Relaxed point defects in NbBO4 (I41/amd)

Each is one defect in a periodic cell, named by the atoms that it adds and removes. Nearby atoms may have rearranged, and its site needn't be the most stable one. Unless it was free, the lattice is the bulk crystal's, which may come from another functional.

One interstitial Nb atom (B16Nb17O64, charge +4, atomic moments summing to 1 μB), loosely relaxed in r2SCAN:
97
Lattice="6.2382 -6.2382 5.4742 6.2382 6.2382 5.4742 -6.2382 -6.2382 5.4742" pbc="T T T"
Nb 1.606 0.25 1.768
O 1.034 -1.568 2.43
O -1.173 -1.654 2.472
B -0.113 -1.586 3.445
Nb 3.315 1.699 3.558
O 3.025 -0.422 3.726
O 3.133 -2.684 3.857
O -0.043 -0.413 4.308
O -0.001 -2.664 4.366
Nb 0.02 -4.673 4.778
B 3.077 -1.53 4.771
O -1.991 -4.518 5.129
O 1.996 -4.675 5.211
O 4.21 -4.682 5.161
O 2.063 1.565 5.233
O 4.306 1.582 5.284
O -4.29 -4.811 5.509
O 1.988 -1.525 5.717
O 4.215 -1.475 5.688
Nb 6.08 4.509 6.083
B 3.092 -4.664 6.155
B -2.908 -4.511 6.16
Nb -0.012 -1.547 6.153
Nb 6.217 -1.523 6.155
B 3.136 1.567 6.2
O 6.043 -3.553 6.517
O -0.019 -5.779 6.562
O 5.923 -5.786 6.609
O 0.019 -3.554 6.575
O 6.26 0.43 6.583
O 6.289 2.635 6.562
O 3.158 -5.771 7.104
O -2.718 -5.709 7.072
O -2.995 -3.504 7.139
O 3.136 -3.545 7.086
O 3.138 0.46 7.123
O 3.121 2.689 7.118
B 5.642 -4.556 7.304
Nb -2.934 -7.977 7.534
Nb 3.076 -7.776 7.549
B 0.045 -4.665 7.501
Nb 3.103 -1.545 7.516
B 6.246 1.526 7.53
O 1.132 -7.765 7.94
O 5.105 -1.571 7.942
O 7.338 -1.591 7.927
O -1.115 -1.532 7.947
O 1.111 -1.525 7.936
O -1.049 -7.819 7.955
O 1.153 -4.694 8.446
O 5.133 1.568 8.445
O -1.032 -4.654 8.507
O 5.084 -4.567 8.512
O 7.516 -4.62 8.511
O 7.355 1.553 8.467
B 0.06 -7.799 8.896
Nb 3.093 -4.656 8.91
B 6.231 -1.568 8.877
B 0.006 -1.542 8.871
Nb 9.324 1.535 8.891
Nb 3.143 1.574 8.867
O 3.026 -8.923 9.335
O 3.126 -6.677 9.317
O 3.033 -2.646 9.333
O 9.34 -2.625 9.344
O 3.138 -0.405 9.337
O 9.333 -0.421 9.311
O 0.048 -8.909 9.832
O 0.022 -6.682 9.828
O 0.01 -2.703 9.803
O 6.279 -2.68 9.836
O 6.221 -0.442 9.82
O -0.01 -0.461 9.87
Nb -0.071 -10.892 10.163
B 3.1 -7.792 10.267
Nb 0.092 -4.731 10.253
Nb 6.276 -4.652 10.294
B 3.125 -1.526 10.252
B 9.307 -1.507 10.262
O 2.029 -4.713 10.693
O 4.258 -4.671 10.686
O 1.991 -7.795 11.221
O 4.229 -7.787 11.194
O 4.255 -1.635 11.177
O 10.424 -1.557 11.192
O 8.226 -1.51 11.21
O 2.004 -1.427 11.281
B 3.158 -4.726 11.618
Nb 6.263 -1.536 11.601
O 6.273 -5.773 12.036
O 6.293 -3.552 12.053
O 3.141 -5.808 12.568
O 3.092 -3.621 12.565
Nb 3.116 -7.762 12.984
B 6.27 -4.672 12.98
O 5.127 -4.658 13.902
O 7.365 -4.69 13.976

One interstitial B atom (B17Nb16O64, charge +3), loosely relaxed in r2SCAN:
97
Lattice="6.2382 -6.2382 5.4742 6.2382 6.2382 5.4742 -6.2382 -6.2382 5.4742" pbc="T T T"
B 1.333 0.224 2.051
O -1.064 -1.572 2.44
O 1.171 -1.174 2.507
B -0.064 -1.499 3.464
Nb 3.22 1.596 3.488
O 3.121 -2.685 3.845
O 3.2 -0.442 3.815
O 0.072 -2.642 4.322
O -0.112 -0.412 4.399
Nb 0 -4.681 4.789
B 3.136 -1.545 4.787
O 2.015 -4.695 5.21
O 4.261 -4.73 5.232
O -4.267 -4.569 5.179
O 2.017 1.546 5.199
O 4.264 1.59 5.245
O -2.039 -4.751 5.254
O 4.24 -1.559 5.738
O 2.01 -1.515 5.717
B -3.181 -4.613 6.111
Nb 6.201 4.577 6.086
B 3.122 -4.688 6.167
Nb 0.01 -1.568 6.163
Nb 6.234 -1.531 6.161
B 3.116 1.561 6.178
O 0.026 -5.799 6.565
O 6.415 -5.798 6.638
O -0.007 -3.573 6.561
O 6.179 -3.545 6.566
O 6.233 0.452 6.584
O 6.301 2.679 6.606
O -3.508 -5.852 7.072
O 3.132 -5.797 7.118
O -3.11 -3.616 7.136
O 3.11 -3.567 7.095
O 3.123 0.449 7.113
O 3.118 2.677 7.108
Nb -2.994 -7.923 7.525
Nb 3.127 -7.799 7.542
B 0.016 -4.688 7.5
B 6.085 -4.523 7.527
Nb 3.118 -1.562 7.526
B 6.248 1.542 7.549
O -1.076 -7.775 7.931
O 1.136 -7.801 7.947
O -1.119 -1.561 7.942
O 1.108 -1.566 7.938
O 7.356 -1.574 7.932
O 5.125 -1.553 7.954
O 7.354 -4.855 8.41
O -1.122 -4.741 8.442
O 1.105 -4.674 8.465
O 5.104 -4.618 8.484
O 7.358 1.532 8.484
O 5.132 1.567 8.486
B 0.04 -7.791 8.895
Nb 3.088 -4.675 8.889
B -0.004 -1.559 8.872
B 6.246 -1.563 8.882
Nb 3.125 1.548 8.888
Nb 9.351 1.509 8.92
O 3.158 -8.917 9.306
O 3.147 -6.689 9.322
O 3.117 -2.682 9.312
O 9.352 -2.684 9.327
O 3.074 -0.451 9.333
O 9.358 -0.466 9.311
O -0.009 -8.9 9.83
O 0.02 -6.677 9.835
O -0.033 -2.706 9.805
O 6.288 -2.702 9.818
O 0.01 -0.458 9.849
O 6.252 -0.456 9.838
Nb -0.007 -10.885 10.203
B 3.133 -7.813 10.262
Nb 0.028 -4.708 10.26
Nb 6.205 -4.673 10.323
B 3.103 -1.577 10.264
B 9.356 -1.56 10.262
O 1.997 -4.702 10.69
O 4.22 -4.671 10.696
O 2.008 -7.826 11.202
O 4.237 -7.838 11.218
O 1.999 -1.64 11.235
O 4.242 -1.562 11.205
O 8.261 -1.561 11.213
O 10.48 -1.556 11.196
B 3.11 -4.72 11.631
Nb 6.286 -1.553 11.605
O 6.227 -5.785 12.064
O 6.228 -3.557 12.058
O 3.12 -5.816 12.579
O 3.092 -3.604 12.594
Nb 3.121 -7.808 12.982
B 6.234 -4.675 13
O 5.115 -4.668 13.941
O 7.343 -4.669 13.936

One interstitial B atom (B17Nb16O64, charge +2, atomic moments summing to 1 μB), loosely relaxed in r2SCAN:
97
Lattice="6.2382 -6.2382 5.4742 6.2382 6.2382 5.4742 -6.2382 -6.2382 5.4742" pbc="T T T"
B 1.326 0.232 2.05
O -1.069 -1.577 2.436
O 1.152 -1.156 2.512
B -0.074 -1.498 3.462
Nb 3.222 1.595 3.489
O 3.129 -2.677 3.846
O 3.202 -0.429 3.828
O 0.069 -2.639 4.319
O -0.124 -0.416 4.398
Nb 0.009 -4.691 4.787
B 3.139 -1.543 4.781
O 2.02 -4.681 5.203
O 4.264 -4.722 5.231
O -4.265 -4.555 5.178
O 2.026 1.541 5.197
O 4.271 1.593 5.246
O -2.041 -4.749 5.257
O 4.242 -1.556 5.74
O 2.013 -1.515 5.718
B -3.183 -4.606 6.115
Nb 6.204 4.574 6.087
B 3.122 -4.683 6.159
Nb 0.007 -1.571 6.157
Nb 6.237 -1.527 6.159
B 3.122 1.56 6.176
O 0.04 -5.788 6.564
O 6.407 -5.789 6.637
O -0.007 -3.569 6.562
O 6.175 -3.54 6.569
O 6.229 0.452 6.583
O 6.301 2.676 6.608
O -3.524 -5.833 7.065
O 3.133 -5.79 7.115
O -3.105 -3.61 7.14
O 3.111 -3.566 7.095
O 3.129 0.449 7.11
O 3.125 2.672 7.108
Nb -3.019 -7.9 7.523
Nb 3.121 -7.8 7.53
B 0.018 -4.687 7.498
B 6.076 -4.517 7.526
Nb 3.12 -1.559 7.528
B 6.246 1.539 7.552
O -1.055 -7.785 7.926
O 1.144 -7.803 7.949
O -1.114 -1.567 7.942
O 1.11 -1.571 7.939
O 7.349 -1.576 7.936
O 5.124 -1.553 7.955
O 7.346 -4.849 8.413
O -1.118 -4.741 8.442
O 1.106 -4.669 8.467
O 5.098 -4.617 8.48
O 7.347 1.518 8.486
O 5.128 1.565 8.488
B 0.035 -7.795 8.885
Nb 3.085 -4.677 8.894
B -0.002 -1.564 8.874
B 6.242 -1.564 8.891
Nb 3.131 1.549 8.893
Nb 9.354 1.532 8.904
O 3.157 -8.914 9.305
O 3.143 -6.688 9.318
O 3.116 -2.684 9.311
O 9.355 -2.688 9.332
O 3.074 -0.454 9.333
O 9.359 -0.47 9.308
O -0.001 -8.899 9.832
O 0.019 -6.676 9.83
O -0.036 -2.712 9.804
O 6.281 -2.707 9.819
O 6.24 -0.462 9.846
O 0.016 -0.467 9.852
Nb -0.009 -10.888 10.2
B 3.132 -7.811 10.262
Nb 0.029 -4.707 10.264
Nb 6.207 -4.67 10.325
B 3.103 -1.581 10.269
B 9.352 -1.556 10.262
O 1.997 -4.7 10.693
O 4.218 -4.683 10.692
O 2.008 -7.823 11.204
O 4.233 -7.836 11.219
O 1.988 -1.644 11.223
O 4.236 -1.571 11.205
O 8.267 -1.561 11.217
O 10.484 -1.557 11.194
B 3.115 -4.716 11.64
Nb 6.262 -1.558 11.617
O 6.235 -5.796 12.064
O 6.248 -3.575 12.057
O 3.122 -5.825 12.576
O 3.105 -3.626 12.598
Nb 3.119 -7.8 12.995
B 6.245 -4.686 12.999
O 5.134 -4.689 13.942
O 7.354 -4.676 13.935

O in place of one Nb atom (B16Nb15O65, charge +1, atomic moments summing to 1.7 μB), loosely relaxed in r2SCAN:
96
Lattice="6.2382 -6.2382 5.4742 6.2382 6.2382 5.4742 -6.2382 -6.2382 5.4742" pbc="T T T"
O -1.119 -1.567 2.47
O 1.113 -1.568 2.468
B -0.013 -1.566 3.409
Nb 3.12 1.596 3.42
O 3.058 -2.673 3.843
O 3.056 -0.456 3.842
O -0.006 -2.673 4.37
O -0.005 -0.458 4.369
B 2.697 -1.565 4.549
Nb -0.001 -4.68 4.796
O -4.218 -4.715 5.192
O -2.002 -4.686 5.21
O 2.005 -4.672 5.217
O 4.221 -4.671 5.205
O 2.004 1.542 5.216
O 4.221 1.535 5.205
O 2.009 -1.565 5.724
O 4.484 -1.561 5.959
B -3.124 -4.685 6.148
B 3.122 -4.673 6.149
B 3.122 1.541 6.148
Nb -0.085 -1.566 6.155
Nb 6.226 4.668 6.152
O -0.001 -5.794 6.583
O 6.248 -5.806 6.585
O 0.001 -3.561 6.584
O 6.293 -3.614 6.573
O 5.582 -1.558 6.631
O 6.299 0.48 6.58
O 6.247 2.669 6.585
O -3.116 -5.785 7.109
O 3.116 -5.78 7.104
O -3.147 -3.549 7.071
O 3.145 -3.533 7.094
O 3.143 0.403 7.095
O 3.117 2.649 7.102
Nb -3.11 -7.803 7.471
Nb 3.111 -7.804 7.509
B -0.003 -4.681 7.533
B 6.244 -4.681 7.53
B 6.244 1.55 7.535
Nb 2.961 -1.566 7.587
O -1.139 -7.801 7.926
O 1.111 -7.805 7.931
O -1.157 -1.566 7.952
O 1.062 -1.567 7.958
O 5.151 -1.564 7.987
O 7.461 -1.567 8.062
O -1.124 -4.685 8.467
O 1.119 -4.667 8.469
O 5.127 -4.674 8.48
O 7.355 -4.698 8.492
O 5.127 1.542 8.482
O 7.355 1.57 8.495
B -0.016 -7.798 8.9
Nb 3.124 -4.692 8.896
B -0.082 -1.568 8.927
Nb 9.356 1.514 8.895
Nb 3.125 1.561 8.896
B 6.428 -1.566 8.951
O 3.132 -8.92 9.308
O 3.129 -6.689 9.308
O 3.133 -2.67 9.308
O 9.396 -2.685 9.334
O 3.13 -0.461 9.308
O 9.395 -0.445 9.333
O -0.022 -8.943 9.731
O -0.013 -6.664 9.738
O 6.255 -2.679 9.85
O 6.258 -0.451 9.85
O -0.034 -2.686 9.852
O -0.033 -0.448 9.851
B 3.151 -7.804 10.229
Nb -0.001 -10.865 10.297
Nb 0 -4.755 10.292
Nb 6.238 -4.689 10.267
B 3.124 -1.565 10.266
B 9.374 -1.565 10.268
O 2.021 -4.655 10.667
O 4.236 -4.686 10.684
O 1.967 -7.812 11.096
O 4.224 -7.803 11.197
O 2.011 -1.566 11.193
O 4.236 -1.564 11.19
O 8.246 -1.566 11.2
O 10.463 -1.564 11.227
B 3.115 -4.684 11.624
Nb 6.241 -1.565 11.642
O 6.24 -5.808 12.059
O 6.236 -3.574 12.055
O 3.092 -5.818 12.549
O 3.124 -3.583 12.583
Nb 3.036 -7.803 13
B 6.236 -4.686 13.007
O 5.116 -4.679 13.943
O 7.356 -4.697 13.944

O in place of one Nb atom (B16Nb15O65, charge -1), loosely relaxed in r2SCAN:
96
Lattice="6.2382 -6.2382 5.4742 6.2382 6.2382 5.4742 -6.2382 -6.2382 5.4742" pbc="T T T"
O -1.117 -1.568 2.461
O 1.115 -1.566 2.457
B -0.007 -1.567 3.398
Nb 3.131 1.61 3.42
O 3.058 -2.675 3.849
O 3.058 -0.455 3.849
O 0.011 -2.674 4.358
O 0.01 -0.459 4.357
B 2.706 -1.565 4.555
Nb 0.009 -4.68 4.794
O -4.213 -4.711 5.194
O -2 -4.689 5.21
O 2.007 -4.673 5.225
O 4.225 -4.672 5.203
O 2.007 1.539 5.223
O 4.225 1.54 5.202
O 2.012 -1.566 5.727
O 4.474 -1.565 5.963
B 3.13 -4.672 6.148
B 3.13 1.539 6.148
Nb 6.225 4.672 6.12
B -3.121 -4.693 6.153
Nb -0.099 -1.566 6.156
O 0.001 -5.793 6.589
O 6.252 -5.814 6.589
O 0.005 -3.562 6.57
O 6.263 -3.63 6.609
O 5.594 -1.554 6.622
O 6.266 0.501 6.606
O 6.254 2.678 6.588
O -3.122 -5.803 7.104
O 3.126 -5.781 7.097
O -3.111 -3.585 7.088
O 3.153 -3.536 7.096
O 3.155 0.404 7.095
O 3.126 2.649 7.096
Nb -3.112 -7.806 7.482
Nb 3.11 -7.805 7.508
B 0.003 -4.67 7.532
B 6.244 -4.704 7.537
B 6.242 1.574 7.539
Nb 2.967 -1.566 7.583
O 1.114 -7.803 7.945
O -1.172 -1.567 7.926
O -1.139 -7.805 7.952
O 1.061 -1.566 7.954
O 5.14 -1.558 7.991
O 7.434 -1.564 8.085
O 1.134 -4.636 8.446
O -1.122 -4.67 8.451
O 5.126 -4.696 8.494
O 7.358 -4.705 8.501
O 5.126 1.565 8.494
O 7.358 1.573 8.501
Nb 3.117 -4.703 8.894
B -0.103 -1.565 8.918
Nb 9.372 1.498 8.894
Nb 3.115 1.571 8.893
B -0.004 -7.803 8.961
B 6.397 -1.564 8.957
O 3.117 -8.919 9.292
O 3.118 -6.69 9.291
O 3.143 -2.667 9.31
O 9.368 -2.691 9.326
O 3.141 -0.465 9.311
O 9.37 -0.441 9.326
O -0.002 -8.976 9.746
O -0.005 -6.629 9.744
O -0.044 -2.686 9.839
O -0.045 -0.445 9.839
O 6.234 -2.678 9.861
O 6.236 -0.451 9.865
B 9.359 -1.565 10.243
Nb 0.004 -10.783 10.274
B 3.079 -7.804 10.266
Nb 0.005 -4.82 10.27
Nb 6.248 -4.69 10.268
B 3.13 -1.566 10.269
O 2.025 -4.662 10.667
O 4.239 -4.681 10.684
O 2.027 -7.803 11.183
O 4.259 -7.805 11.151
O 2.018 -1.566 11.189
O 4.243 -1.565 11.201
O 8.234 -1.565 11.199
O 10.45 -1.566 11.215
B 3.118 -4.678 11.627
Nb 6.247 -1.567 11.667
O 6.242 -5.808 12.046
O 6.24 -3.577 12.063
O 3.129 -5.785 12.563
O 3.116 -3.568 12.577
Nb 2.969 -7.803 12.906
B 6.241 -4.699 13.008
O 5.115 -4.697 13.926
O 7.373 -4.732 13.921

O in place of one Nb atom (B16Nb15O65, charge -3, atomic moments summing to 1.8 μB), loosely relaxed in r2SCAN:
96
Lattice="6.2382 -6.2382 5.4742 6.2382 6.2382 5.4742 -6.2382 -6.2382 5.4742" pbc="T T T"
O -1.11 -1.594 2.463
O 1.11 -1.593 2.463
B 0 -1.579 3.414
Nb 3.113 1.554 3.416
O 3.098 -2.694 3.826
O 3.102 -0.459 3.826
O -0.001 -2.694 4.354
O -0.001 -0.456 4.351
Nb 0.001 -4.696 4.806
B 3.104 -1.576 4.805
O -4.221 -4.7 5.215
O -2.004 -4.697 5.209
O 2.004 -4.697 5.209
O 4.221 -4.7 5.216
O 2.011 1.544 5.215
O 4.241 1.532 5.196
O 1.95 -1.573 5.707
O 4.162 -1.584 5.727
Nb 6.238 4.703 6.117
B -3.119 -4.696 6.153
B 3.119 -4.696 6.154
Nb 0.002 -1.556 6.18
B 3.132 1.543 6.152
O 6.24 -0.903 6.484
O 0.001 -5.793 6.595
O 6.239 -5.848 6.607
O 0.001 -3.573 6.551
O 6.239 -3.607 6.625
O 6.239 0.396 6.55
O 6.24 2.61 6.565
O -3.122 -5.812 7.098
O 3.122 -5.812 7.099
O -3.109 -3.6 7.102
O 3.109 -3.599 7.101
O 3.124 0.446 7.099
O 3.133 2.66 7.09
Nb -3.119 -7.819 7.524
Nb 3.118 -7.818 7.523
B 0.001 -4.656 7.506
B 6.238 -4.692 7.507
Nb 3.216 -1.584 7.462
B 6.24 1.712 7.634
O -1.124 -7.8 7.935
O 1.124 -7.799 7.936
O -1.121 -1.553 7.938
O 1.123 -1.553 7.938
O 5.056 -1.567 8.102
O 7.422 -1.566 8.101
O -1.126 -4.618 8.424
O 1.126 -4.618 8.425
O 5.123 -4.705 8.491
O 7.354 -4.706 8.49
O 5.125 1.563 8.476
O 7.353 1.563 8.477
B -0.001 -7.779 8.946
Nb 3.126 -4.684 8.888
B 6.239 -1.588 8.884
B 0.001 -1.528 8.891
Nb 3.074 1.528 8.89
Nb 9.404 1.528 8.892
O 3.141 -8.932 9.301
O 3.137 -6.697 9.301
O 3.107 -2.701 9.323
O 9.371 -2.701 9.323
O 3.098 -0.448 9.324
O 9.381 -0.448 9.324
O -0.001 -8.94 9.736
O -0.001 -6.565 9.678
O 0 -2.665 9.832
O 0 -0.423 9.849
O 6.239 -2.698 9.87
O 6.238 -0.446 9.874
Nb 0 -4.741 10.172
B 3.114 -1.574 10.243
B 9.364 -1.574 10.242
Nb -0.001 -10.713 10.346
B 3.134 -7.814 10.28
Nb 6.239 -4.695 10.269
O 1.997 -4.707 10.67
O 4.228 -4.693 10.689
O 2.075 -7.822 11.201
O 4.288 -7.811 11.182
O 2.015 -1.584 11.208
O 4.235 -1.57 11.199
O 8.243 -1.57 11.198
O 10.462 -1.585 11.209
B 3.107 -4.695 11.625
Nb 6.24 -1.573 11.644
O 6.239 -5.783 12.052
O 6.239 -3.57 12.063
O 3.115 -5.791 12.573
O 3.105 -3.579 12.564
Nb 3.024 -7.821 12.937
B 6.239 -4.685 13.02
O 5.113 -4.687 13.933
O 7.364 -4.687 13.934

O in place of one Nb atom (B16Nb15O65, charge -5), loosely relaxed in r2SCAN:
96
Lattice="6.2382 -6.2382 5.4742 6.2382 6.2382 5.4742 -6.2382 -6.2382 5.4742" pbc="T T T"
O -1.113 -1.565 2.493
O 1.111 -1.608 2.459
B 0.011 -1.569 3.423
Nb 3.138 1.613 3.411
O 2.907 -0.384 3.741
O 3.125 -2.622 3.826
O 0.015 -2.675 4.376
O 0.031 -0.447 4.365
B 2.995 -1.446 4.695
Nb 0.012 -4.671 4.799
O -4.198 -4.676 5.211
O -1.979 -4.677 5.223
O 2.013 -4.669 5.225
O 4.208 1.53 5.211
O 2 1.579 5.23
O 4.222 -4.757 5.251
O 4.227 -1.112 5.427
O 2.005 -1.576 5.712
O 4.421 -2.4 5.997
Nb 6.238 4.666 6.115
B -3.102 -4.668 6.152
B 3.106 -4.721 6.186
Nb 0.017 -1.559 6.212
B 3.117 1.539 6.17
O 6.26 -5.872 6.623
O 0.03 -5.794 6.609
O 0.005 -3.582 6.592
O 6.34 -3.648 6.627
O 6.272 0.483 6.623
O 6.218 2.713 6.607
O -3.117 -5.783 7.078
O 3.101 -5.843 7.117
O -3.089 -3.57 7.097
O 3.087 0.444 7.123
O 3.148 2.66 7.103
O 3.01 -3.662 7.179
Nb 3.342 -1.615 7.448
Nb -3.121 -7.784 7.5
Nb 3.135 -7.825 7.541
B 6.27 -4.717 7.516
B 6.252 1.565 7.511
B 0.008 -4.676 7.565
O 1.135 -7.831 7.94
O 1.136 -1.572 7.94
O -1.116 -1.55 7.948
O -1.121 -7.759 7.957
O 7.424 -1.564 8.072
O 5.071 -1.442 8.148
O -1.13 -4.687 8.465
O 1.119 -4.662 8.496
O 5.127 -4.699 8.483
O 7.364 -4.691 8.507
O 5.139 1.557 8.499
O 7.376 1.599 8.495
Nb 3.095 -4.693 8.92
B 0.014 -1.565 8.896
B 6.267 -1.532 8.858
Nb 3.109 1.515 8.9
Nb 9.392 1.55 8.923
B 0.027 -7.802 8.968
O 3.157 -8.931 9.314
O 3.144 -6.697 9.317
O 3.133 -2.675 9.319
O 9.389 -2.677 9.337
O 9.367 -0.427 9.336
O 3.086 -0.419 9.364
O 0.006 -8.981 9.726
O 0.087 -6.621 9.72
O -0.004 -2.693 9.846
O 6.238 -2.673 9.862
O 0.023 -0.44 9.85
O 6.314 -0.425 9.889
B 3.123 -1.556 10.236
B 3.148 -7.813 10.297
Nb 0.009 -4.859 10.349
Nb 6.244 -4.677 10.262
B 9.368 -1.552 10.251
Nb 0.019 -10.757 10.354
O 4.25 -4.682 10.703
O 2.036 -4.646 10.71
O 2.068 -7.804 11.187
O 4.305 -7.793 11.19
O 2.031 -1.592 11.21
O 8.251 -1.584 11.21
O 10.462 -1.558 11.218
O 4.254 -1.545 11.195
B 3.136 -4.667 11.65
Nb 6.253 -1.556 11.65
O 6.251 -5.773 12.055
O 6.225 -3.558 12.077
O 3.135 -5.764 12.591
O 3.152 -3.553 12.588
Nb 2.956 -7.786 12.927
B 6.242 -4.683 13.033
O 5.113 -4.702 13.948
O 7.366 -4.684 13.942

O in place of one Nb atom (B16Nb15O65, charge -2, atomic moments summing to 0.9 μB), loosely relaxed in r2SCAN:
96
Lattice="6.2382 -6.2382 5.4742 6.2382 6.2382 5.4742 -6.2382 -6.2382 5.4742" pbc="T T T"
O -1.112 -1.601 2.463
O 1.111 -1.601 2.463
B 0 -1.576 3.412
Nb 3.109 1.548 3.414
O 3.116 -2.69 3.83
O 3.111 -0.458 3.825
O -0.001 -2.688 4.365
O -0.001 -0.457 4.356
Nb 0 -4.697 4.823
B 3.122 -1.569 4.796
O -4.223 -4.71 5.215
O -2.005 -4.693 5.21
O 2.005 -4.693 5.209
O 4.223 -4.709 5.215
O 2.015 1.544 5.214
O 4.25 1.522 5.204
O 1.973 -1.574 5.714
O 4.174 -1.566 5.742
Nb 6.239 4.714 6.112
B -3.121 -4.697 6.154
B 3.12 -4.697 6.154
Nb 0 -1.554 6.168
B 3.133 1.544 6.154
O 6.238 -1.025 6.49
O 6.241 0.221 6.543
O 6.24 -5.852 6.605
O 0.001 -5.79 6.6
O 0 -3.566 6.556
O 6.239 -3.612 6.626
O 6.239 2.596 6.556
O -3.119 -5.811 7.101
O 3.118 -5.811 7.101
O -3.116 -3.596 7.101
O 3.116 -3.596 7.101
O 3.126 0.448 7.106
O 3.132 2.663 7.089
Nb -3.119 -7.816 7.52
Nb 3.118 -7.814 7.519
B 0 -4.651 7.51
B 6.239 -4.696 7.508
Nb 3.175 -1.583 7.472
B 6.24 1.89 7.717
O -1.124 -7.809 7.931
O 1.123 -7.81 7.931
O -1.119 -1.553 7.934
O 1.119 -1.554 7.935
O 5.088 -1.556 8.054
O 7.4 -1.561 8.064
O -1.126 -4.612 8.428
O 1.125 -4.611 8.428
O 5.122 -4.71 8.492
O 7.355 -4.708 8.492
O 5.127 1.604 8.475
O 7.351 1.605 8.477
B -0.001 -7.79 8.935
Nb 3.128 -4.691 8.887
B 6.242 -1.579 8.894
B -0.001 -1.535 8.898
Nb 3.066 1.54 8.893
Nb 9.412 1.54 8.895
O 3.123 -8.929 9.305
O 3.126 -6.697 9.3
O 3.131 -2.695 9.315
O 9.355 -2.696 9.317
O 3.124 -0.453 9.311
O 9.358 -0.452 9.313
O -0.001 -8.938 9.744
O 0 -6.571 9.662
O -0.001 -2.667 9.836
O 0 -0.424 9.844
O 6.235 -2.69 9.859
O 6.238 -0.438 9.864
Nb 0.001 -4.763 10.169
B 3.125 -1.571 10.244
B 9.355 -1.572 10.245
Nb -0.001 -10.715 10.349
B 3.114 -7.807 10.271
Nb 6.239 -4.693 10.262
O 1.99 -4.715 10.678
O 4.224 -4.696 10.689
O 2.062 -7.805 11.217
O 4.263 -7.811 11.19
O 2.019 -1.582 11.199
O 4.239 -1.565 11.199
O 8.238 -1.567 11.198
O 10.459 -1.582 11.202
B 3.106 -4.695 11.629
Nb 6.239 -1.573 11.645
O 6.239 -5.788 12.049
O 6.238 -3.574 12.055
O 3.112 -5.79 12.581
O 3.108 -3.576 12.564
Nb 3.061 -7.821 12.949
B 6.239 -4.685 13.015
O 5.113 -4.687 13.931
O 7.363 -4.686 13.932

O in place of one Nb atom (B16Nb15O65, charge -4, atomic moments summing to 0.9 μB), loosely relaxed in r2SCAN:
96
Lattice="6.2382 -6.2382 5.4742 6.2382 6.2382 5.4742 -6.2382 -6.2382 5.4742" pbc="T T T"
O -1.114 -1.574 2.469
O 1.114 -1.575 2.469
B 0 -1.577 3.413
Nb 3.12 1.558 3.417
O 3.096 -2.698 3.823
O 3.105 -0.46 3.829
O 0 -2.699 4.341
O 0 -0.456 4.352
Nb 0 -4.701 4.775
B 3.101 -1.581 4.813
O -4.219 -4.697 5.214
O -2.002 -4.705 5.201
O 2.002 -4.704 5.201
O 4.219 -4.698 5.214
O 2.013 1.536 5.22
O 4.24 1.532 5.191
O 1.944 -1.578 5.701
O 4.168 -1.594 5.719
B 3.139 1.536 6.149
Nb 6.238 4.717 6.115
B -3.118 -4.701 6.15
B 3.118 -4.7 6.151
Nb 0.001 -1.565 6.185
O 0.001 -3.583 6.532
O 6.233 0.576 6.509
O 0.001 -5.801 6.571
O 6.239 -5.835 6.614
O 6.239 -3.599 6.626
O 6.244 -0.728 6.613
O 6.238 2.694 6.562
O -3.122 -5.815 7.095
O 3.121 -5.815 7.095
O -3.104 -3.607 7.097
O 3.105 -3.606 7.097
O 3.139 0.44 7.098
O 3.138 2.657 7.087
Nb -3.119 -7.819 7.527
Nb 3.12 -7.818 7.525
B 0.001 -4.664 7.486
B 6.239 -4.683 7.512
Nb 3.264 -1.599 7.465
B 6.238 1.677 7.561
O -1.124 -7.786 7.936
O 1.125 -7.787 7.936
O -1.122 -1.542 7.933
O 1.124 -1.543 7.933
O 5.011 -1.697 8.172
O 7.469 -1.703 8.179
O -1.129 -4.627 8.398
O 1.129 -4.626 8.399
O 5.121 -4.7 8.495
O 7.356 -4.699 8.495
O 5.125 1.564 8.461
O 7.351 1.562 8.46
Nb 3.119 -4.681 8.889
B 6.239 -1.649 8.878
B 0.001 -1.511 8.879
Nb 3.081 1.52 8.887
Nb 9.396 1.519 8.889
B 0 -7.753 8.958
O 3.144 -8.936 9.297
O 3.134 -6.699 9.303
O 3.043 -2.721 9.348
O 9.439 -2.722 9.348
O 3.096 -0.452 9.328
O 9.382 -0.453 9.328
O -0.001 -8.932 9.729
O 0 -6.545 9.683
O 0 -2.644 9.819
O 6.239 -0.469 9.842
O 0.001 -0.404 9.845
O 6.235 -2.728 9.906
Nb -0.002 -4.708 10.145
B 3.1 -1.581 10.243
B 9.378 -1.581 10.243
Nb -0.001 -10.698 10.348
B 3.139 -7.819 10.288
Nb 6.238 -4.706 10.281
O 1.997 -4.706 10.665
O 4.225 -4.703 10.695
O 2.072 -7.834 11.194
O 4.295 -7.815 11.175
O 2.012 -1.564 11.217
O 4.232 -1.583 11.196
O 8.246 -1.585 11.194
O 10.465 -1.564 11.218
B 3.098 -4.702 11.623
Nb 6.24 -1.575 11.641
O 6.239 -5.783 12.056
O 6.239 -3.572 12.079
O 3.097 -5.799 12.571
O 3.1 -3.582 12.561
Nb 2.976 -7.838 12.94
B 6.239 -4.688 13.027
O 5.11 -4.689 13.934
O 7.367 -4.689 13.935
